Relaxed point defects in Hf2Ru (P-3m1)

Each is one defect in a periodic cell, named by the atoms that it adds and removes. Nearby atoms may have rearranged, and its site needn't be the most stable one. Unless it was free, the lattice is the bulk crystal's, which may come from another functional.

One Hf vacancy (Hf31Ru16), relaxed in PBEsol:
47
Lattice="4.673 8.0939 0 4.673 -8.0939 0 0 -16.1878 -11.304" pbc="T T T"
Hf 4.673 -21.73 -10.309
Hf 2.21 -17.464 -10.309
Hf 7.136 -17.464 -10.309
Hf 4.673 -13.49 -10.214
Ru 4.673 -18.886 -9.543
Ru 2.34 -14.837 -9.442
Ru 7.006 -14.837 -9.442
Ru 4.673 -10.796 -9.442
Hf 4.673 -8.094 -8.568
Hf 4.673 -16.219 -8.494
Hf 2.31 -12.125 -8.494
Hf 7.036 -12.125 -8.494
Ru 4.673 -13.49 -7.46
Ru 2.35 -9.435 -7.527
Ru 6.996 -9.435 -7.527
Ru 4.673 -5.411 -7.527
Hf 4.673 -2.698 -6.76
Hf 4.673 -10.775 -6.718
Hf 2.351 -6.753 -6.718
Hf 6.995 -6.753 -6.718
Hf 2.337 -12.141 -5.652
Hf 0 -8.094 -5.652
Hf 4.673 -8.094 -5.652
Hf 2.337 -4.047 -5.652
Hf 2.351 -9.434 -4.586
Hf 6.995 -9.434 -4.586
Hf 4.673 -5.413 -4.586
Hf 4.673 -13.49 -4.544
Ru 4.673 -10.777 -3.777
Ru 2.35 -6.752 -3.777
Ru 6.996 -6.752 -3.777
Ru 4.673 -2.698 -3.844
Hf 2.31 -4.062 -2.81
Hf 7.036 -4.062 -2.81
Hf 4.673 0.031 -2.81
Hf 4.673 -8.094 -2.736
Ru 4.673 -5.392 -1.862
Ru 2.34 -1.351 -1.862
Ru 7.006 -1.351 -1.862
Ru 4.673 2.698 -1.761
Hf 4.673 -2.698 -1.09
Hf 2.21 1.276 -0.995
Hf 7.136 1.276 -0.995
Hf 4.673 5.542 -0.995
Hf 2.337 -4.047 0
Hf 4.673 0 0
Hf 2.337 4.047 0
